Relaxed structures from a DFT study of interstitial C at the Σ3 (111)[1-10] symmetric tilt grain boundary in fluorite NiSi2

They can include metastable forms and reference structures, such as a clean host or a free molecule. Learned potentials proposed many of the starting structures, and made any amorphous part.

A periodic cell (CNi70Si140), relaxed in r2SCAN with the first 14 atoms held:
211
Lattice="9.5214 -3.2983 0 7.6171 6.5966 0 0 0 32.7343" pbc="T T T"
Si 1.904 0 1.201
Si 5.713 0 1.201
Si 9.521 0 1.201
Si 3.809 3.298 1.201
Si 7.617 3.298 1.201
Si 11.426 3.298 1.201
Si 15.234 3.298 1.201
Si 1.904 0 31.534
Si 5.713 0 31.534
Si 9.521 0 31.534
Si 3.809 3.298 31.534
Si 7.617 3.298 31.534
Si 11.426 3.298 31.534
Si 15.234 3.298 31.534
Ni 3.807 -1.096 2.069
Ni 7.615 -1.1 2.069
Ni 11.427 -1.097 2.077
Ni 5.713 2.199 2.071
Ni 9.522 2.199 2.076
Ni 13.328 2.201 2.079
Ni 7.614 5.496 2.083
Si 9.521 -2.197 2.642
Si 7.616 1.099 2.645
Si 9.523 4.398 2.648
Si 13.327 4.4 2.648
Si 3.81 1.101 2.651
Si 11.425 1.1 2.658
Si 5.708 4.396 2.651
Si 3.796 -1.11 4.297
Si 7.611 -1.122 4.297
Si 11.429 -1.11 4.305
Si 5.713 2.181 4.299
Si 9.519 2.18 4.304
Si 13.32 2.186 4.307
Si 7.607 5.478 4.312
Ni 9.523 -2.213 5.089
Ni 3.814 1.087 5.099
Ni 7.615 1.068 5.089
Ni 11.422 1.085 5.114
Ni 5.695 4.374 5.109
Ni 9.517 4.38 5.097
Ni 13.312 4.392 5.092
Si 1.908 -0.014 5.811
Si 5.709 -0.015 5.833
Si 9.518 -0.021 5.827
Si 3.795 3.275 5.845
Si 7.611 3.267 5.801
Si 11.419 3.283 5.829
Si 15.222 3.287 5.792
Si 9.522 -2.223 7.393
Si 3.813 1.074 7.408
Si 7.615 1.055 7.394
Si 11.413 1.072 7.419
Si 5.686 4.355 7.41
Si 9.517 4.366 7.4
Si 13.305 4.384 7.397
Ni 1.916 -0.023 8.146
Ni 7.61 3.244 8.126
Ni 15.212 3.28 8.105
Ni 5.716 -0.021 8.201
Ni 9.517 -0.036 8.181
Ni 3.775 3.256 8.211
Ni 11.411 3.276 8.184
Si 7.616 5.462 8.842
Si 9.514 2.16 8.939
Si 13.32 2.177 8.928
Si 11.393 -1.157 8.999
Si 3.805 -1.122 8.953
Si 7.617 -1.134 8.955
Si 5.71 2.183 8.955
Si 15.217 3.268 10.415
Si 1.924 -0.054 10.511
Si 9.519 -0.056 10.543
Si 7.635 3.214 10.468
Si 11.421 3.282 10.539
Si 5.738 -0.024 10.552
Si 3.753 3.228 10.553
Ni 7.668 5.395 11.059
Ni 9.535 2.15 11.245
Ni 13.328 2.156 11.24
Ni 7.63 -1.167 11.287
Ni 11.349 -1.213 11.345
Ni 3.843 -1.118 11.259
Ni 5.717 2.203 11.273
Si 5.711 4.445 12.021
Si 11.418 1.038 12.059
Si 3.812 1.078 12.062
Si 7.625 1.066 12.054
Si 9.54 4.371 12.059
Si 13.336 4.359 12.066
Si 9.333 -2.422 12.25
C 6.951 5.677 12.856
Si 3.862 -1.08 13.698
Si 9.556 2.226 13.69
Si 13.304 2.23 13.689
Si 5.749 2.257 13.689
Si 7.66 -1.079 13.773
Si 11.433 -1.101 13.755
Ni 3.873 1.14 14.29
Ni 7.637 1.132 14.286
Ni 11.447 1.112 14.292
Ni 9.63 4.391 14.342
Ni 13.368 4.418 14.304
Ni 5.682 4.467 14.308
Si 7.714 5.516 14.495
Ni 9.568 -2.094 14.567
Si 5.745 0.023 15.184
Si 13.354 0.035 15.167
Si 9.55 0.128 15.209
Si 11.493 3.294 15.2
Si 2.094 0.053 15.261
Si 7.672 3.226 15.25
Si 15.167 3.363 15.324
Si 1.948 0.013 17.626
Si 5.732 0.012 17.594
Si 9.538 0.016 17.596
Si 3.839 3.31 17.578
Si 7.64 3.29 17.623
Si 11.452 3.31 17.596
Si 15.226 3.32 17.664
Ni 9.545 -2.19 18.462
Ni 3.837 1.119 18.483
Ni 7.639 1.098 18.485
Ni 11.448 1.103 18.462
Ni 5.734 4.405 18.469
Ni 9.543 4.404 18.471
Ni 13.335 4.417 18.499
Si 7.64 5.504 19.048
Si 3.823 -1.082 19.065
Si 7.635 -1.092 19.064
Si 11.449 -1.088 19.052
Si 5.737 2.206 19.057
Si 9.546 2.203 19.053
Si 13.342 2.204 19.053
Si 9.541 -2.187 20.697
Si 3.828 1.112 20.71
Si 7.637 1.106 20.712
Si 11.442 1.106 20.696
Si 5.73 4.404 20.701
Si 9.541 4.408 20.702
Si 13.342 4.411 20.721
Ni 3.819 -1.086 21.508
Ni 7.638 -1.096 21.503
Ni 11.441 -1.091 21.499
Ni 5.734 2.208 21.502
Ni 9.541 2.208 21.497
Ni 13.347 2.205 21.494
Ni 7.633 5.507 21.492
Si 1.917 0.011 22.224
Si 5.731 0.008 22.224
Si 9.539 0.009 22.224
Si 3.826 3.305 22.221
Si 7.637 3.309 22.221
Si 11.443 3.307 22.223
Si 15.252 3.303 22.222
Si 3.818 -1.091 23.809
Si 7.631 -1.094 23.807
Si 11.436 -1.093 23.805
Si 5.727 2.207 23.806
Si 9.535 2.206 23.803
Si 13.343 2.204 23.802
Si 7.629 5.504 23.801
Ni 1.912 0.007 24.57
Ni 5.724 0.006 24.567
Ni 9.532 0.008 24.569
Ni 3.819 3.304 24.567
Ni 7.63 3.306 24.567
Ni 11.438 3.304 24.568
Ni 15.244 3.302 24.568
Si 9.529 -2.192 25.334
Si 3.817 1.105 25.332
Si 7.626 1.107 25.333
Si 11.435 1.105 25.334
Si 5.722 4.402 25.333
Si 9.532 4.404 25.334
Si 13.34 4.403 25.333
Si 1.908 0.003 26.917
Si 5.717 0.003 26.915
Si 9.526 0.003 26.916
Si 3.813 3.302 26.915
Si 7.622 3.302 26.915
Si 11.43 3.301 26.916
Si 15.238 3.301 26.916
Ni 9.525 -2.195 27.637
Ni 3.812 1.102 27.635
Ni 7.621 1.103 27.636
Ni 11.431 1.102 27.637
Ni 5.718 4.4 27.636
Ni 9.526 4.401 27.636
Ni 13.334 4.401 27.636
Si 3.812 -1.097 28.433
Si 7.62 -1.097 28.433
Si 11.429 -1.097 28.433
Si 5.716 2.201 28.433
Si 9.525 2.201 28.433
Si 13.334 2.201 28.433
Si 7.621 5.499 28.433
Si 9.523 -2.196 30.087
Si 3.81 1.102 30.086
Si 7.618 1.102 30.085
Si 11.427 1.102 30.087
Si 5.714 4.4 30.086
Si 9.523 4.4 30.086
Si 13.331 4.401 30.086
Ni 3.809 -1.097 30.66
Ni 7.618 -1.098 30.66
Ni 11.426 -1.098 30.661
Ni 5.713 2.201 30.66
Ni 9.522 2.2 30.661
Ni 13.331 2.201 30.661
Ni 7.618 5.499 30.661

A periodic cell (CNi70Si140), relaxed in r2SCAN with the first 14 atoms held:
211
Lattice="9.5214 -3.2983 0 7.6171 6.5966 0 0 0 32.7343" pbc="T T T"
Si 1.904 0 1.201
Si 5.713 0 1.201
Si 9.521 0 1.201
Si 3.809 3.298 1.201
Si 7.617 3.298 1.201
Si 11.426 3.298 1.201
Si 15.234 3.298 1.201
Si 1.904 0 31.534
Si 5.713 0 31.534
Si 9.521 0 31.534
Si 3.809 3.298 31.534
Si 7.617 3.298 31.534
Si 11.426 3.298 31.534
Si 15.234 3.298 31.534
Ni 3.808 -1.098 2.077
Ni 7.616 -1.098 2.076
Ni 11.426 -1.097 2.078
Ni 5.713 2.2 2.075
Ni 9.521 2.2 2.076
Ni 13.33 2.201 2.076
Ni 7.617 5.498 2.075
Si 9.521 -2.197 2.648
Si 5.713 4.4 2.65
Si 3.809 1.101 2.65
Si 7.616 1.102 2.652
Si 11.426 1.102 2.651
Si 9.521 4.399 2.65
Si 13.33 4.4 2.652
Si 3.803 -1.097 4.305
Si 7.611 -1.094 4.304
Si 11.423 -1.096 4.306
Si 5.708 2.203 4.304
Si 9.516 2.201 4.304
Si 13.324 2.204 4.304
Si 7.612 5.501 4.303
Ni 9.517 -2.193 5.096
Ni 3.806 1.103 5.103
Ni 7.61 1.105 5.106
Ni 11.421 1.105 5.104
Ni 5.706 4.403 5.099
Ni 9.514 4.4 5.102
Ni 13.325 4.404 5.103
Si 1.898 0.003 5.817
Si 5.708 0.004 5.828
Si 9.515 0.005 5.82
Si 13.325 0.005 5.821
Si 7.608 3.304 5.825
Si 11.42 3.304 5.822
Si 15.23 3.304 5.818
Si 9.516 -2.193 7.399
Si 3.805 1.104 7.406
Si 7.607 1.108 7.409
Si 11.417 1.107 7.405
Si 5.702 4.405 7.402
Si 9.509 4.4 7.405
Si 13.323 4.405 7.406
Ni 1.899 0.002 8.159
Ni 5.71 0.005 8.183
Ni 9.513 0.004 8.167
Ni 13.321 0.005 8.168
Ni 7.599 3.308 8.178
Ni 11.418 3.307 8.171
Ni 15.232 3.307 8.163
Si 3.802 -1.088 8.94
Si 7.615 -1.095 8.946
Si 11.418 -1.098 8.927
Si 5.702 2.205 8.948
Si 9.51 2.209 8.924
Si 13.329 2.208 8.925
Si 7.612 5.509 8.938
Si 1.899 0.013 10.503
Si 5.715 0.01 10.528
Si 9.508 0.015 10.506
Si 13.327 0.016 10.508
Si 7.595 3.314 10.519
Si 11.421 3.326 10.507
Si 15.234 3.314 10.507
Ni 11.415 -1.084 11.229
Ni 9.505 2.221 11.222
Ni 13.332 2.222 11.228
Ni 7.612 5.522 11.248
Ni 3.802 -1.075 11.254
Ni 7.62 -1.094 11.264
Ni 5.695 2.209 11.266
Si 7.608 1.108 12.044
Si 11.418 1.157 11.995
Si 5.707 4.41 12.045
Si 9.512 4.409 12.04
Si 13.326 4.409 12.048
Si 9.515 -2.183 12.064
Si 3.799 1.117 12.062
Si 11.42 -0.94 13.554
Si 3.827 -1.156 13.669
Si 7.643 -1.121 13.721
Si 5.67 2.172 13.721
Si 9.486 2.174 13.655
Si 13.34 2.208 13.671
Si 7.598 5.445 13.665
Ni 11.416 1.136 14.242
Ni 9.555 -2.216 14.327
Ni 3.757 1.079 14.326
Ni 7.583 1.079 14.272
Ni 9.517 4.326 14.272
Ni 5.708 4.378 14.276
Ni 13.35 4.386 14.28
C 1.896 1.115 14.855
Si 5.701 -0.016 15.161
Si 9.505 0.081 15.171
Si 13.318 0.077 15.17
Si 7.602 3.25 15.17
Si 11.439 3.272 15.167
Si 15.233 3.281 15.165
Si 1.898 -0.505 15.526
Si 9.518 -0.055 17.574
Si 5.697 -0.049 17.571
Si 3.799 3.243 17.575
Si 7.614 3.239 17.587
Si 11.419 3.242 17.585
Si 15.238 3.249 17.574
Si 1.899 -0.081 17.791
Ni 9.516 -2.251 18.477
Ni 3.804 1.044 18.476
Ni 7.604 1.036 18.456
Ni 11.422 1.045 18.456
Ni 5.705 4.345 18.455
Ni 9.516 4.302 18.52
Ni 13.33 4.346 18.451
Si 7.608 -1.155 19.044
Si 5.71 2.146 19.04
Si 13.325 2.146 19.033
Si 3.818 -1.171 19.074
Si 11.422 -1.133 19.062
Si 9.512 2.111 19.06
Si 7.597 5.427 19.077
Si 9.512 -2.24 20.708
Si 3.809 1.058 20.707
Si 7.611 1.052 20.69
Si 11.421 1.056 20.691
Si 9.517 4.338 20.737
Si 5.704 4.354 20.69
Si 13.33 4.352 20.688
Ni 3.806 -1.144 21.497
Ni 7.609 -1.143 21.497
Ni 11.421 -1.142 21.494
Ni 9.516 2.141 21.508
Ni 5.711 2.159 21.493
Ni 13.324 2.157 21.487
Ni 7.611 5.453 21.499
Si 1.901 -0.041 22.224
Si 5.71 -0.04 22.22
Si 9.515 -0.049 22.226
Si 3.805 3.259 22.217
Si 7.612 3.252 22.225
Si 11.423 3.252 22.223
Si 15.227 3.255 22.22
Si 3.805 -1.133 23.803
Si 7.611 -1.133 23.803
Si 11.421 -1.132 23.802
Si 5.709 2.167 23.8
Si 9.516 2.16 23.809
Si 13.325 2.166 23.797
Si 7.612 5.464 23.804
Ni 1.899 -0.032 24.567
Ni 5.707 -0.03 24.566
Ni 9.515 -0.038 24.572
Ni 3.803 3.268 24.563
Ni 7.612 3.266 24.568
Ni 11.42 3.265 24.566
Ni 15.226 3.266 24.565
Si 9.513 -2.233 25.334
Si 3.802 1.07 25.332
Si 7.61 1.068 25.333
Si 11.418 1.068 25.332
Si 5.706 4.367 25.331
Si 9.515 4.366 25.332
Si 13.323 4.368 25.331
Si 1.898 -0.021 26.914
Si 5.706 -0.02 26.915
Si 9.514 -0.023 26.918
Si 3.802 3.278 26.913
Si 7.61 3.277 26.916
Si 11.419 3.277 26.914
Si 15.226 3.277 26.914
Ni 9.515 -2.221 27.638
Ni 3.802 1.081 27.635
Ni 7.611 1.08 27.636
Ni 11.419 1.079 27.635
Ni 5.706 4.378 27.635
Ni 9.516 4.378 27.636
Ni 13.323 4.379 27.634
Si 3.803 -1.117 28.432
Si 7.61 -1.118 28.433
Si 11.419 -1.118 28.432
Si 5.707 2.18 28.433
Si 9.515 2.18 28.432
Si 13.323 2.181 28.432
Si 7.611 5.477 28.433
Si 9.521 -2.2 30.087
Si 3.808 1.099 30.085
Si 7.616 1.099 30.086
Si 11.425 1.099 30.086
Si 5.712 4.397 30.086
Si 9.521 4.397 30.085
Si 13.329 4.397 30.085
Ni 3.808 -1.099 30.66
Ni 7.616 -1.099 30.66
Ni 11.425 -1.099 30.66
Ni 5.712 2.199 30.66
Ni 9.521 2.199 30.66
Ni 13.329 2.199 30.66
Ni 7.616 5.497 30.661

A slab (CNi70Si140), relaxed in r2SCAN with the first 14 atoms held:
211
Lattice="9.5214 -3.2983 0 7.6171 6.5966 0 0 0 43.03" pbc="T T F"
Si 1.901 0.006 20.323
Si 5.709 0.006 20.323
Si 9.518 0.006 20.323
Si 13.326 0.006 20.323
Si 7.613 3.304 20.323
Si 11.422 3.304 20.323
Si 15.231 3.304 20.323
Si 1.901 0.006 22.709
Si 5.709 0.006 22.709
Si 9.518 0.006 22.709
Si 13.326 0.006 22.709
Si 7.613 3.304 22.709
Si 11.422 3.304 22.709
Si 15.231 3.304 22.709
Si 1.92 0.017 6.489
Si 5.729 0.017 6.489
Si 9.537 0.017 6.489
Si 13.346 0.017 6.489
Si 7.633 3.315 6.489
Si 11.442 3.315 6.489
Si 15.25 3.315 6.489
Ni 9.536 -2.181 7.196
Ni 3.823 1.117 7.196
Ni 7.632 1.117 7.196
Ni 11.44 1.117 7.196
Ni 5.728 4.415 7.196
Ni 9.536 4.415 7.196
Ni 13.345 4.415 7.196
Si 3.824 -1.081 7.888
Si 7.632 -1.081 7.888
Si 11.441 -1.081 7.888
Si 5.728 2.217 7.888
Si 9.536 2.217 7.888
Si 13.345 2.217 7.888
Si 7.632 5.515 7.888
Si 9.534 -2.185 9.477
Si 3.821 1.113 9.476
Si 7.63 1.113 9.476
Si 11.438 1.113 9.477
Si 5.725 4.411 9.476
Si 9.534 4.411 9.476
Si 13.342 4.411 9.477
Ni 3.821 -1.086 10.258
Ni 7.629 -1.086 10.258
Ni 11.438 -1.086 10.258
Ni 5.725 2.212 10.258
Ni 9.534 2.212 10.258
Ni 13.342 2.212 10.258
Ni 7.629 5.511 10.258
Si 1.915 0.013 11.029
Si 5.724 0.013 11.029
Si 9.533 0.013 11.029
Si 13.341 0.013 11.029
Si 7.628 3.311 11.029
Si 11.437 3.311 11.029
Si 15.245 3.311 11.029
Si 3.814 -1.089 12.582
Si 7.623 -1.089 12.582
Si 11.431 -1.089 12.581
Si 5.718 2.209 12.581
Si 9.527 2.209 12.582
Si 13.335 2.209 12.581
Si 7.623 5.508 12.581
Ni 1.91 0.012 13.36
Ni 5.718 0.012 13.36
Ni 9.527 0.012 13.36
Ni 13.335 0.012 13.36
Ni 7.623 3.31 13.36
Ni 11.431 3.31 13.36
Ni 15.24 3.31 13.36
Si 9.526 -2.187 14.131
Si 3.813 1.111 14.131
Si 7.622 1.111 14.131
Si 11.43 1.111 14.131
Si 5.717 4.409 14.131
Si 9.526 4.409 14.13
Si 13.335 4.409 14.131
Si 1.903 0.008 15.705
Si 5.712 0.008 15.705
Si 9.52 0.008 15.705
Si 13.329 0.008 15.705
Si 7.616 3.306 15.705
Si 11.425 3.306 15.705
Si 15.233 3.307 15.705
Ni 9.519 -2.191 16.434
Ni 3.807 1.107 16.434
Ni 7.615 1.107 16.433
Ni 11.424 1.108 16.434
Ni 5.711 4.406 16.433
Ni 9.52 4.406 16.433
Ni 13.328 4.406 16.434
Si 3.807 -1.091 17.224
Si 7.615 -1.09 17.224
Si 11.424 -1.09 17.223
Si 5.711 2.208 17.223
Si 9.52 2.208 17.223
Si 13.328 2.208 17.224
Si 7.616 5.506 17.223
Si 9.518 -2.195 18.884
Si 3.805 1.103 18.884
Si 7.614 1.103 18.883
Si 11.423 1.103 18.884
Si 5.71 4.401 18.883
Si 9.518 4.401 18.883
Si 13.327 4.401 18.884
Ni 3.806 -1.096 19.449
Ni 7.614 -1.095 19.45
Ni 11.423 -1.095 19.449
Ni 5.71 2.203 19.449
Ni 9.518 2.202 19.449
Ni 13.327 2.203 19.45
Ni 7.615 5.501 19.449
Ni 3.806 -1.1 23.585
Ni 7.611 -1.093 23.585
Ni 11.423 -1.095 23.579
Ni 5.711 2.204 23.587
Ni 9.518 2.203 23.587
Ni 13.331 2.205 23.586
Ni 7.615 5.499 23.587
Si 9.517 -2.195 24.142
Si 3.806 1.101 24.143
Si 11.425 1.104 24.143
Si 7.615 1.103 24.155
Si 5.711 4.401 24.155
Si 9.518 4.4 24.155
Si 13.328 4.401 24.159
Si 3.806 -1.099 25.812
Si 7.606 -1.085 25.812
Si 11.424 -1.089 25.805
Si 5.714 2.206 25.813
Si 9.52 2.213 25.813
Si 13.336 2.214 25.812
Si 7.611 5.506 25.813
Ni 9.511 -2.183 26.583
Ni 3.805 1.099 26.585
Ni 7.618 1.111 26.614
Ni 11.432 1.113 26.585
Ni 5.711 4.402 26.614
Ni 9.514 4.409 26.613
Ni 13.327 4.407 26.622
Si 1.894 0.017 27.32
Si 5.71 0.013 27.331
Si 9.531 0.013 27.321
Si 13.326 -0.002 27.321
Si 7.615 3.307 27.347
Si 11.42 3.305 27.331
Si 15.237 3.307 27.331
Si 9.511 -2.173 28.888
Si 3.804 1.094 28.889
Si 7.629 1.116 28.917
Si 11.444 1.114 28.889
Si 5.711 4.397 28.916
Si 9.512 4.417 28.915
Si 13.33 4.409 28.925
Ni 1.876 0.033 29.657
Ni 5.717 0.02 29.678
Ni 9.556 0.026 29.658
Ni 3.805 3.273 29.659
Ni 7.618 3.31 29.703
Ni 11.416 3.307 29.678
Ni 15.242 3.302 29.677
Si 3.783 -1.071 30.413
Si 7.647 -1.076 30.413
Si 13.329 2.177 30.414
Si 11.427 -1.089 30.498
Si 5.713 2.215 30.483
Si 9.517 2.205 30.484
Si 7.624 5.506 30.484
Si 1.874 0.032 32.007
Si 5.721 0.039 32.006
Si 9.562 0.028 32.008
Si 3.81 3.268 32.008
Si 7.621 3.309 32.049
Si 11.403 3.298 32.005
Si 15.261 3.292 32.005
Ni 3.759 -1.054 32.695
Ni 7.68 -1.06 32.696
Ni 13.331 2.144 32.697
Ni 5.718 2.222 32.818
Ni 9.515 2.202 32.819
Ni 7.632 5.501 32.819
Ni 11.43 -1.09 32.859
Si 13.334 4.407 33.245
Si 9.514 -2.194 33.637
Si 3.822 1.102 33.636
Si 7.609 1.102 33.629
Si 11.43 1.12 33.638
Si 5.717 4.42 33.63
Si 9.537 4.401 33.629
Si 3.786 -1.071 35.071
Si 7.649 -1.07 35.071
Si 13.335 2.18 35.072
Si 9.499 2.18 35.224
Si 5.703 2.253 35.224
Si 7.664 5.501 35.223
Si 11.431 -1.087 35.261
Ni 13.335 4.409 35.351
Ni 9.475 -2.181 35.941
Ni 3.833 1.065 35.94
Ni 7.553 1.065 35.932
Ni 11.46 1.153 35.942
Ni 9.602 4.374 35.932
Ni 5.712 4.492 35.933
Si 1.895 -0.01 36.638
Si 9.514 0.033 36.636
Si 3.838 3.309 36.639
Si 7.623 3.309 36.635
Si 5.709 -0.334 36.744
Si 11.733 3.473 36.744
Si 14.944 3.488 36.746
C 13.334 4.408 37.367

A slab (CNi70Si140), relaxed in r2SCAN with the first 14 atoms held:
211
Lattice="9.5214 -3.2983 0 7.6171 6.5966 0 0 0 43.03" pbc="T T F"
Si 1.901 0.006 20.323
Si 5.709 0.006 20.323
Si 9.518 0.006 20.323
Si 13.326 0.006 20.323
Si 7.613 3.304 20.323
Si 11.422 3.304 20.323
Si 15.231 3.304 20.323
Si 1.901 0.006 22.709
Si 5.709 0.006 22.709
Si 9.518 0.006 22.709
Si 13.326 0.006 22.709
Si 7.613 3.304 22.709
Si 11.422 3.304 22.709
Si 15.231 3.304 22.709
Si 1.921 0.018 6.49
Si 5.729 0.018 6.49
Si 9.538 0.018 6.49
Si 13.347 0.018 6.49
Si 7.634 3.316 6.49
Si 11.442 3.316 6.49
Si 15.251 3.316 6.49
Ni 9.537 -2.18 7.197
Ni 3.824 1.118 7.197
Ni 7.632 1.118 7.197
Ni 11.441 1.118 7.197
Ni 5.728 4.416 7.197
Ni 9.537 4.417 7.197
Ni 13.345 4.416 7.197
Si 3.824 -1.08 7.888
Si 7.633 -1.08 7.888
Si 11.441 -1.08 7.888
Si 5.728 2.218 7.888
Si 9.537 2.218 7.888
Si 13.345 2.218 7.888
Si 7.633 5.516 7.888
Si 9.534 -2.184 9.477
Si 3.821 1.114 9.477
Si 7.63 1.114 9.477
Si 11.438 1.114 9.477
Si 5.726 4.412 9.477
Si 9.534 4.412 9.477
Si 13.343 4.412 9.477
Ni 3.821 -1.085 10.259
Ni 7.63 -1.085 10.259
Ni 11.438 -1.085 10.259
Ni 5.726 2.213 10.259
Ni 9.534 2.213 10.259
Ni 13.343 2.213 10.259
Ni 7.63 5.512 10.259
Si 1.916 0.014 11.03
Si 5.724 0.014 11.03
Si 9.533 0.014 11.03
Si 13.341 0.014 11.03
Si 7.629 3.312 11.03
Si 11.437 3.312 11.03
Si 15.246 3.312 11.03
Si 3.814 -1.088 12.582
Si 7.623 -1.088 12.582
Si 11.431 -1.088 12.582
Si 5.719 2.21 12.582
Si 9.527 2.21 12.582
Si 13.336 2.21 12.582
Si 7.623 5.509 12.582
Ni 1.91 0.012 13.361
Ni 5.718 0.012 13.361
Ni 9.527 0.012 13.361
Ni 13.336 0.012 13.361
Ni 7.623 3.311 13.361
Ni 11.431 3.311 13.361
Ni 15.24 3.311 13.36
Si 9.526 -2.187 14.131
Si 3.813 1.112 14.131
Si 7.622 1.112 14.131
Si 11.43 1.112 14.131
Si 5.718 4.41 14.131
Si 9.526 4.41 14.131
Si 13.335 4.41 14.131
Si 1.903 0.009 15.705
Si 5.712 0.009 15.705
Si 9.52 0.009 15.705
Si 13.329 0.009 15.705
Si 7.616 3.307 15.705
Si 11.425 3.307 15.705
Si 15.233 3.307 15.705
Ni 9.519 -2.19 16.434
Ni 3.807 1.108 16.434
Ni 7.615 1.108 16.434
Ni 11.424 1.108 16.434
Ni 5.711 4.407 16.434
Ni 9.52 4.406 16.434
Ni 13.328 4.406 16.434
Si 3.807 -1.09 17.224
Si 7.615 -1.09 17.224
Si 11.424 -1.09 17.224
Si 5.711 2.208 17.224
Si 9.52 2.208 17.224
Si 13.328 2.208 17.224
Si 7.616 5.506 17.224
Si 9.518 -2.195 18.884
Si 3.805 1.103 18.884
Si 7.614 1.103 18.884
Si 11.422 1.103 18.883
Si 5.71 4.401 18.884
Si 9.518 4.401 18.884
Si 13.327 4.401 18.884
Ni 3.806 -1.096 19.449
Ni 7.614 -1.096 19.45
Ni 11.423 -1.095 19.45
Ni 5.71 2.203 19.449
Ni 9.518 2.203 19.449
Ni 13.327 2.203 19.449
Ni 7.614 5.501 19.45
Ni 3.807 -1.097 23.587
Ni 7.615 -1.099 23.585
Ni 11.42 -1.094 23.586
Ni 5.71 2.203 23.579
Ni 9.52 2.203 23.587
Ni 13.327 2.203 23.587
Ni 7.619 5.503 23.586
Si 3.805 1.103 24.142
Si 7.615 1.1 24.143
Si 5.713 4.402 24.144
Si 9.519 -2.195 24.159
Si 11.424 1.103 24.155
Si 9.52 4.4 24.155
Si 13.327 4.401 24.155
Si 3.808 -1.09 25.813
Si 7.62 -1.097 25.812
Si 11.42 -1.084 25.812
Si 5.716 2.21 25.805
Si 9.527 2.207 25.814
Si 13.333 2.214 25.814
Si 7.628 5.513 25.812
Ni 9.524 -2.189 26.623
Ni 3.804 1.116 26.584
Ni 7.619 1.101 26.585
Ni 11.433 1.112 26.615
Ni 5.725 4.412 26.586
Ni 9.525 4.404 26.614
Ni 13.329 4.411 26.614
Si 1.913 0.01 27.331
Si 5.708 0.019 27.321
Si 9.524 0.014 27.332
Si 3.824 3.313 27.322
Si 7.619 3.298 27.322
Si 11.43 3.309 27.348
Si 15.235 3.306 27.332
Si 9.53 -2.185 28.925
Si 3.807 1.127 28.889
Si 7.621 1.097 28.89
Si 11.447 1.118 28.917
Si 5.74 4.414 28.89
Si 9.528 4.4 28.917
Si 13.329 4.419 28.916
Ni 1.921 0.006 29.679
Ni 5.694 0.036 29.659
Ni 9.535 0.023 29.679
Ni 3.853 3.326 29.66
Ni 7.623 3.276 29.66
Ni 11.436 3.313 29.704
Ni 15.234 3.31 29.68
Si 7.601 -1.069 30.415
Si 11.465 -1.073 30.415
Si 7.625 5.478 30.416
Si 3.826 -1.089 30.485
Si 5.724 2.211 30.5
Si 9.531 2.218 30.484
Si 13.335 2.207 30.485
Si 1.942 -0.004 32.006
Si 5.695 0.035 32.008
Si 9.541 0.041 32.007
Si 3.861 3.329 32.009
Si 7.631 3.271 32.01
Si 11.441 3.312 32.05
Si 15.223 3.3 32.007
Ni 7.58 -1.051 32.697
Ni 11.5 -1.057 32.697
Ni 7.63 5.446 32.699
Ni 3.836 -1.092 32.82
Ni 9.538 2.225 32.819
Ni 13.335 2.205 32.82
Ni 5.73 2.212 32.86
Si 9.538 -2.186 33.25
Si 3.814 1.108 33.638
Si 7.643 1.105 33.637
Si 11.43 1.105 33.631
Si 5.73 4.421 33.639
Si 9.537 4.423 33.631
Si 13.358 4.404 33.631
Si 7.609 -1.068 35.073
Si 11.47 -1.068 35.073
Si 7.636 5.482 35.074
Si 3.869 -1.092 35.224
Si 13.321 2.183 35.225
Si 9.525 2.255 35.225
Si 5.731 2.214 35.261
Ni 9.54 -2.185 35.356
Ni 3.775 1.12 35.943
Ni 7.655 1.068 35.941
Ni 11.376 1.068 35.933
Ni 13.424 4.378 35.933
Ni 5.761 4.454 35.943
Ni 9.534 4.494 35.935
Si 5.717 -0.007 36.64
Si 13.336 0.036 36.637
Si 7.66 3.311 36.64
Si 11.446 3.311 36.636
Si 9.532 -0.331 36.748
Si 1.629 0.192 36.75
Si 15.555 3.476 36.748
C 9.539 -2.186 37.372
